Relaxed structures from a DFT study of a Si dangling bond (backed by two Si and one O) near the interface of HfO2/SiO2 on Si(001) (model 2)

They can include metastable forms and reference structures, such as a clean host or a free molecule. Learned potentials proposed many of the starting structures, and made any amorphous part.

A periodic cell (H7Hf66O260Si244, net moment 1 μB), relaxed in HSE06:
577
Lattice="10.8885 10.8885 0 -10.8885 10.8885 0 -0.2638 -0.329 39.0348" pbc="T T T"
O -2.936 7.977 0.215
O 7.953 7.978 0.215
O 2.732 8.067 0.283
O 2.732 18.956 0.283
O -8.215 13.46 0.373
O 2.673 13.46 0.373
Si 1.646 6.891 0.617
Si -1.87 9.169 0.572
Si 9.019 9.17 0.572
Si 1.647 17.78 0.617
Si -1.916 3.433 0.746
Si -4.052 6.876 0.684
Si 6.836 6.877 0.684
Si -9.307 12.309 0.743
Si 1.581 12.309 0.743
Si -3.53 12.509 0.657
Si 7.359 12.51 0.658
Si -1.916 14.322 0.746
Si -7.048 9.184 0.753
Si 3.84 9.183 0.753
Si -7.137 14.596 0.816
Si 3.752 14.596 0.817
Si -0.117 8.018 1.754
Si -0.117 18.907 1.754
Si -2.864 5.235 1.922
Si -5.421 13.4 1.872
Si 5.468 13.401 1.872
Si -2.865 16.124 1.922
Si -0.114 2.525 1.97
Si 2.669 10.722 2.05
Si -0.114 13.413 1.97
Si 2.618 5.306 2.08
Si -5.525 8.025 2.09
Si 5.364 8.025 2.09
Si -8.22 10.722 2.051
Si -2.799 10.751 2.054
Si 8.09 10.751 2.055
Si 2.618 16.195 2.08
Si -1.427 6.629 3.207
Si -1.427 17.518 3.207
Si 1.206 3.936 3.349
Si 1.214 9.336 3.268
Si -6.795 12.082 3.318
Si 4.094 12.081 3.317
Si -4.196 14.802 3.33
Si 1.206 14.824 3.349
Si 6.693 14.802 3.33
Si 1.214 20.225 3.269
Si 4.02 6.623 3.412
Si -4.194 9.425 3.405
Si 6.695 9.425 3.405
Si -1.369 12.029 3.394
Si 9.52 12.029 3.395
Si 4.02 17.512 3.412
Si -2.777 7.993 4.633
Si -8.224 13.454 4.637
Si 2.665 13.454 4.636
Si -2.776 18.882 4.633
Si -0.129 5.305 4.684
Si 2.599 8.006 4.665
Si -0.049 10.669 4.733
Si -2.793 13.436 4.663
Si 8.096 13.436 4.664
Si -5.526 16.133 4.734
Si 5.362 16.133 4.734
Si -0.129 16.194 4.684
Si 2.599 18.894 4.666
Si -0.049 21.558 4.735
Si -5.543 10.745 4.769
Si 5.346 10.745 4.769
Si -1.463 3.92 6.039
Si -4.143 6.636 6.02
Si 1.262 6.641 6.034
Si -9.562 12.073 6.019
Si 1.326 12.072 6.017
Si -1.463 14.809 6.039
Si -4.143 17.524 6.02
Si 1.261 17.529 6.034
Si -1.443 9.329 6.057
Si -6.931 9.355 6.053
Si 3.958 9.355 6.052
Si -4.148 12.104 6.063
Si 6.74 12.104 6.063
Si -6.902 14.792 6.069
Si 3.986 14.792 6.068
Si -1.443 20.218 6.058
Si -0.061 2.547 7.36
Si -2.812 5.28 7.403
Si 2.623 5.286 7.4
Si -5.537 7.982 7.373
Si -0.081 7.98 7.417
Si 5.352 7.982 7.374
Si -8.255 10.721 7.424
Si -2.806 10.715 7.399
Si 2.632 10.721 7.422
Si 8.082 10.715 7.4
Si -0.062 13.435 7.358
Si -5.51 13.453 7.422
Si 5.378 13.453 7.421
Si -2.812 16.169 7.404
Si 2.623 16.174 7.399
Si -0.081 18.869 7.417
Si 1.272 3.913 8.743
Si -4.175 9.335 8.736
Si 6.714 9.335 8.737
Si -6.87 12.074 8.749
Si -1.43 12.087 8.731
Si 4.017 12.074 8.747
Si 9.458 12.087 8.732
Si 1.272 14.799 8.741
Si -1.449 6.624 8.761
Si 3.992 6.64 8.764
Si 1.268 9.351 8.773
Si -4.158 14.825 8.785
Si 6.731 14.825 8.784
Si -1.449 17.513 8.762
Si 3.992 17.528 8.764
Si 1.268 20.24 8.774
Si -0.104 5.255 10.108
Si -2.814 7.983 10.111
Si 2.639 8.006 10.145
Si -5.524 10.697 10.089
Si -0.131 10.69 10.103
Si 5.361 10.696 10.087
Si -8.226 13.451 10.079
Si -2.748 13.474 10.117
Si 2.662 13.451 10.078
Si 8.14 13.474 10.118
Si -0.104 16.141 10.106
Si -5.536 16.176 10.135
Si 5.353 16.176 10.135
Si -2.813 18.873 10.114
Si 2.639 18.895 10.146
Si -0.131 21.579 10.104
Si -9.623 12.075 11.358
Si -4.125 12.062 11.378
Si 1.265 12.075 11.357
Si 6.759 12.062 11.374
Si 1.231 17.508 11.449
Si -4.16 6.639 11.493
Si 1.23 6.623 11.452
Si -1.491 9.34 11.503
Si -6.867 9.374 11.501
Si 4.02 9.374 11.501
Si -6.874 14.788 11.48
Si 4.014 14.788 11.479
Si -4.16 17.528 11.493
Si -1.49 20.231 11.507
Si -1.414 3.941 11.556
Si -1.414 14.828 11.555
Si 0.026 2.517 12.805
Si 2.602 5.272 12.784
Si -2.856 10.745 12.833
Si 8.027 10.746 12.831
Si -8.3 10.777 12.751
Si 2.585 10.774 12.752
Si -5.441 13.384 12.754
Si 0.024 13.403 12.805
Si 5.447 13.385 12.753
Si 2.603 16.16 12.783
Si -0.147 18.829 12.849
Si -2.839 5.297 12.918
Si -0.147 7.945 12.85
Si -5.468 8.033 12.866
Si 5.419 8.033 12.865
Si -2.839 16.184 12.917
Si -1.404 1.192 14.102
Si 4.002 6.624 14.088
Si 1.261 9.361 14.08
Si -6.917 12.138 14.077
Si -1.397 12.071 14.107
Si 3.971 12.138 14.075
Si 4.004 17.511 14.087
Si 1.273 20.241 14.073
Si 1.379 3.844 14.223
Si -4.156 14.701 14.227
Si 1.38 14.732 14.222
Si 6.732 14.702 14.226
Si -1.542 6.691 14.346
Si -4.224 9.481 14.309
Si 6.662 9.481 14.308
Si -1.542 17.577 14.346
Si -5.927 15.781 15.302
Si 4.962 15.78 15.302
Si -0.345 4.931 15.368
Si -8.077 8.169 15.362
Si 2.805 8.172 15.36
Si -0.237 10.538 15.426
Si -7.495 13.998 15.412
Si 3.395 13.999 15.411
Si -0.345 15.818 15.368
Si -0.229 21.432 15.397
Si -2.507 2.667 15.537
Si -6.012 10.54 15.528
Si 4.875 10.541 15.528
Si -2.505 13.551 15.535
Si -2.604 8.463 15.684
Si 8.283 8.462 15.679
O -1.463 3.867 15.896
O -7.011 9.294 15.889
O 3.871 9.298 15.886
O -1.46 14.75 15.893
O -1.354 9.468 15.996
O -1.347 20.359 15.97
O 2.081 7.479 16.639
H 0.415 11.173 16.604
O 2.082 18.365 16.639
H 5.268 5.245 16.718
O 0.444 5.352 16.705
H 5.268 16.132 16.718
O 0.443 16.239 16.706
O -2.834 12.787 16.936
O 8.05 12.791 16.936
O -5.831 11.288 16.974
O 5.056 11.288 16.974
O -7.092 13.594 16.981
O 3.794 13.593 16.98
O -3.32 8.325 17.17
O 7.578 8.33 17.169
Si 1.186 6.484 17.52
Si 1.185 17.372 17.52
Si -6.239 12.568 17.895
Si 4.648 12.568 17.895
O 0.018 7.356 18.209
O 0.018 18.246 18.208
Si -3.278 12.346 18.432
Si 7.609 12.349 18.433
O 2.132 5.638 18.533
O -3.31 10.709 18.496
O 7.58 10.711 18.496
O 2.13 16.526 18.534
Si -3.312 9.099 18.601
Si 7.579 9.101 18.602
O -4.803 12.948 18.586
O 6.083 12.947 18.588
O -6.986 7.42 19.074
O 3.904 7.421 19.073
O -7.295 12.373 19.137
O 3.591 12.372 19.136
O -2.006 8.595 19.426
O -6.75 9.952 19.391
O 4.14 9.953 19.391
O -2.005 19.484 19.428
O -2.243 2.028 19.545
O -4.571 8.544 19.491
O 6.318 8.545 19.488
O -2.242 12.915 19.544
Si -0.548 7.899 19.604
Si -0.547 18.788 19.605
Si 3.071 6.185 19.71
Si 3.07 17.072 19.711
Si -6.143 8.543 19.869
Si 4.747 8.543 19.868
Si -7.261 11.213 20.23
Si 3.627 11.213 20.23
O 4.169 5.16 20.262
O 0.564 8.779 20.303
O 4.168 16.048 20.262
O 0.566 19.667 20.303
O -0.422 3.797 20.575
O -0.93 6.597 20.56
O -0.422 14.685 20.575
O -0.929 17.485 20.56
Si -1.243 2.394 20.805
O -4.116 5.797 20.773
Si -1.243 13.282 20.805
O -4.116 16.687 20.773
O 2.02 6.574 20.909
O -8.67 10.775 20.95
O 2.019 17.461 20.91
O -0.16 1.149 20.996
O 2.219 10.774 20.95
O -0.159 12.037 20.996
Si -5.477 15.999 21.293
Si 5.411 15.998 21.293
O -6.647 8.373 21.418
O 4.243 8.373 21.417
O -6.306 11.559 21.47
O 4.582 11.559 21.47
Hf -2.634 6.711 21.689
Hf 1.953 8.511 21.725
O -5.318 14.452 21.682
O 5.57 14.451 21.683
Hf -2.633 17.6 21.689
Hf 1.953 19.399 21.725
Hf 0.239 5.241 21.825
O -3.903 10.472 21.75
O 6.985 10.472 21.75
Hf 0.239 16.129 21.825
Si -9.878 11.435 21.923
Si 1.011 11.435 21.923
O -2.112 2.44 22.181
O -2.112 13.328 22.181
O -1.796 8.653 22.262
O -1.796 19.542 22.262
Si -5.213 11.1 22.523
Si 5.675 11.1 22.523
O -4.075 7.949 22.638
O 6.813 7.949 22.638
Si -3.207 9.349 22.697
Si 7.682 9.349 22.698
O -10.212 10.022 22.699
O 0.677 10.022 22.699
O -1.696 5.447 22.793
O -5.814 5.751 22.804
O 5.075 5.752 22.804
O -1.696 16.336 22.793
O -9.235 12.478 22.928
O 1.654 12.477 22.928
O 0.572 7.364 22.98
O 0.572 18.252 22.98
O -0.009 3.725 23.078
O 2.027 5.026 23.133
O -0.009 14.612 23.077
O 2.027 15.914 23.133
O -7.971 8.184 23.525
O 2.918 8.184 23.523
O -4.836 12.371 23.469
O 6.052 12.371 23.469
Hf -5.97 7.723 23.633
Hf 4.918 7.723 23.632
Hf -5.484 14.423 23.619
Hf 5.404 14.423 23.619
O -5.525 9.969 23.671
O 5.362 9.969 23.67
Hf -1.775 3.325 23.923
Hf -1.775 14.213 23.923
Hf -0.507 8.858 24.041
Hf -0.506 19.746 24.041
Hf 1.613 3.195 24.129
O -2.814 10.02 24.115
O 8.073 10.02 24.116
Hf 1.613 14.083 24.129
O -3.691 3.981 24.276
O -7.209 13.707 24.322
O 3.679 13.707 24.323
O -3.69 14.87 24.275
Hf 1.96 6.564 24.474
Hf 1.96 17.452 24.474
O -1.929 7.719 24.98
O -1.928 18.608 24.98
O -0.131 2.413 25.212
O 3.818 6.555 25.186
Hf -4.209 11.283 25.238
Hf 6.679 11.284 25.238
O -0.13 13.302 25.212
O 3.818 17.443 25.186
O -4.745 7.517 25.286
O 6.144 7.517 25.286
O -2.621 12.746 25.268
O 8.268 12.746 25.269
O 0.654 5.228 25.368
O 0.058 10.246 25.436
O 0.653 16.116 25.368
O 0.058 21.134 25.436
O 0.658 7.826 25.615
O 0.658 18.714 25.615
O -1.793 4.483 25.909
O -5.667 15.266 25.861
O 5.222 15.266 25.862
O -1.793 15.372 25.909
O 2.044 3.334 26.148
Hf -0.913 6.339 26.131
O -5.061 12.856 26.139
O 5.828 12.857 26.139
O 2.044 14.223 26.148
Hf -0.913 17.228 26.131
Hf -1.08 0.834 26.297
Hf -1.081 11.723 26.297
Hf -3.714 3.603 26.399
Hf -3.371 8.562 26.428
Hf 7.518 8.562 26.428
Hf -6.963 13.641 26.422
Hf 3.926 13.641 26.423
Hf -3.714 14.492 26.398
O -5.18 10.044 26.451
O 5.709 10.044 26.45
O -2.676 10.493 26.558
O 8.213 10.493 26.558
Hf -5.716 6.298 26.767
Hf 5.173 6.298 26.767
Hf 0.223 3.706 27.028
Hf 0.223 14.595 27.028
O -7.794 8.8 27.234
O 3.094 8.801 27.234
Hf -9.692 9.421 27.174
Hf 1.196 9.421 27.174
O -7.539 11.872 27.273
O 3.349 11.872 27.273
O -4.045 5.23 27.535
O -1.911 7.561 27.48
O -4.045 16.119 27.535
O -1.912 18.45 27.48
O -1.151 2.322 27.689
O -1.151 13.211 27.689
O -4.596 7.774 27.832
O 6.292 7.774 27.832
O 0.071 0.06 27.892
O -0.196 5.536 27.871
O 0.071 10.948 27.892
O -0.196 16.425 27.871
Hf -6.399 10.132 28.139
Hf 4.489 10.132 28.138
O 3.834 6.212 28.262
O -3.653 13.687 28.307
O 7.236 13.687 28.307
O -7.015 14.4 28.329
O 3.874 14.399 28.329
O 3.834 17.101 28.262
O 1.114 2.723 28.539
O 0.748 7.995 28.479
O 1.114 13.612 28.539
O 0.748 18.883 28.48
O -4.424 10.126 29.081
O 6.465 10.126 29.08
O -8.57 10.028 29.213
O 2.318 10.028 29.213
Hf -7.987 12.792 29.183
Hf 2.901 12.792 29.183
Hf -0.965 7.112 29.303
Hf -8.166 7.728 29.287
Hf 2.722 7.728 29.286
Hf -0.965 18.001 29.303
O -6.278 11.732 29.441
O 4.61 11.732 29.441
Hf -0.371 1.378 29.457
Hf -3.72 4.492 29.526
Hf -0.371 12.266 29.457
Hf -3.72 15.381 29.526
O -6.42 8.617 29.639
O 4.468 8.617 29.639
Hf -4.28 12.162 29.581
Hf 6.609 12.162 29.581
O -2.27 11.656 29.663
O 8.618 11.656 29.663
O -2.017 5.441 29.767
O -2.017 16.329 29.766
Hf -4.472 8.139 29.865
Hf 6.417 8.139 29.865
Hf 4.135 4.795 30.019
O -4.95 6.037 29.993
O 5.939 6.037 29.993
Hf 4.135 15.683 30.019
O -2.336 8.428 30.078
O -2.336 19.317 30.078
O -5.236 14.093 30.267
O 5.653 14.093 30.267
O 2.721 6.053 30.537
O -9.375 12.14 30.498
O 1.513 12.14 30.498
O 2.721 16.941 30.538
O 2.9 3.284 30.817
O -0.383 10.488 30.818
O 10.505 10.488 30.818
O 2.9 14.173 30.817
O -0.39 2.842 31.047
O -0.163 6.427 31.012
O -0.39 13.731 31.047
O -0.163 17.316 31.012
O 1.808 8.229 31.107
O 1.808 19.117 31.107
Hf -9.253 10.197 31.203
Hf 1.635 10.197 31.202
Hf -2.362 10.314 31.262
Hf 8.526 10.314 31.263
O -3.04 3.794 31.369
O -3.04 14.683 31.369
O -3.885 11.995 31.518
O 7.003 11.995 31.518
Hf -1.191 4.707 31.584
Hf -1.191 15.596 31.584
O -4.104 9.174 31.68
O 6.784 9.175 31.68
Hf 1.386 2.727 32.03
Hf 1.385 13.616 32.03
O -7.512 10.386 32.087
O 3.376 10.386 32.087
O -5.932 15.651 32.144
O 4.957 15.65 32.144
Hf 1.547 6.528 32.268
Hf -4.75 13.768 32.322
Hf 6.139 13.768 32.322
Hf 1.547 17.416 32.268
O 0.798 4.579 32.494
O 0.798 15.468 32.494
O -5.536 7.444 32.646
O 5.353 7.444 32.646
O -9.743 11.646 32.927
O 1.145 11.646 32.927
O -6.217 12.523 32.874
O 4.672 12.523 32.874
Si -4.707 8.75 33.139
Si 6.181 8.75 33.138
Si -6.149 6.017 33.181
Si 4.739 6.017 33.181
O -2.033 10.342 33.236
O 8.855 10.342 33.236
O -1.878 5.36 33.299
Si -6.693 11.049 33.293
Si 4.195 11.049 33.292
O -1.879 16.248 33.299
O 3.172 6.226 33.38
O 3.172 17.114 33.38
O 0.576 7.589 33.618
O 0.576 18.478 33.618
O -5.561 9.976 33.752
O 5.328 9.976 33.752
O -3.492 8.439 34.171
O 7.396 8.439 34.171
O -4.332 14.215 34.188
O 6.557 14.215 34.188
O 1.594 2.63 34.406
Si -9.206 11.827 34.445
Si 1.683 11.827 34.445
O 1.594 13.518 34.406
O -5.278 5.764 34.505
O 5.611 5.764 34.505
Si -2.341 9.535 34.606
Si 8.547 9.535 34.606
O -7.718 11.257 34.575
O 3.171 11.258 34.575
Si -1.647 5.14 34.868
Si -1.647 16.028 34.868
O -0.694 3.815 35.03
O -0.694 14.704 35.03
Si 0.029 7.639 35.116
Si 0.029 18.528 35.116
Si -4.494 4.541 35.214
O -0.98 8.903 35.233
Si -4.494 15.43 35.213
O -0.98 19.791 35.233
O -0.865 6.363 35.542
O -0.865 17.252 35.542
Si 0.803 3.569 35.553
Si 0.803 14.458 35.553
O -3.014 4.969 35.699
O -10.119 11.294 35.651
O 0.77 11.294 35.651
O -3.014 15.858 35.699
O 1.628 4.906 35.791
O -2.983 10.394 35.839
O 7.905 10.394 35.84
O 1.628 15.794 35.791
O 1.321 7.542 36.131
O 1.321 18.43 36.131
O -5.404 15.146 36.515
O 5.485 15.146 36.515
Si 1.926 6.172 36.773
Si 1.926 17.06 36.773
O 0.736 2.662 36.885
O 0.736 13.55 36.885
Si 0.242 1.122 37.015
O 3.543 6.177 36.962
Si 0.242 12.01 37.015
O 3.543 17.066 36.962
O -1.355 1.066 37.116
O -1.355 11.954 37.116
Si -2.536 10.859 37.315
Si 8.353 10.86 37.315
Si 4.686 5.183 37.564
Si 4.686 16.072 37.564
O -3.759 11.562 38.138
O 7.13 11.562 38.139
O 1.144 5.888 38.179
O -1.903 9.636 38.194
O 8.986 9.636 38.194
O 1.144 16.777 38.179
O -10.019 11.341 38.336
O 0.869 11.341 38.336
H -1.805 3.491 38.396
O -5.127 6.058 38.397
O 5.762 6.058 38.397
H -1.806 14.379 38.396
O 3.953 4.111 38.497
O 3.953 14.999 38.497
H -6.685 9.449 38.58
H 4.201 9.444 38.577
